Relaxed crystal structures

Zr5Ir3 (P6122), relaxed in r2SCAN:
{"group": "P6_122", "cell": {"a": 7.946, "c": 17.152}, "sites": [["Zr", "6a", 0.2521, 0, 0], ["Zr", "6b", 0.3762, 0.7524, 0.25], ["Zr", "6b", 0.6555, 0.311, 0.25], ["Zr", "12c", 0.0089, 0.2382, 0.9927], ["Ir", "6a", 0.6186, 0, 0], ["Ir", "12c", 0.0221, 0.4164, 0.1903]]}
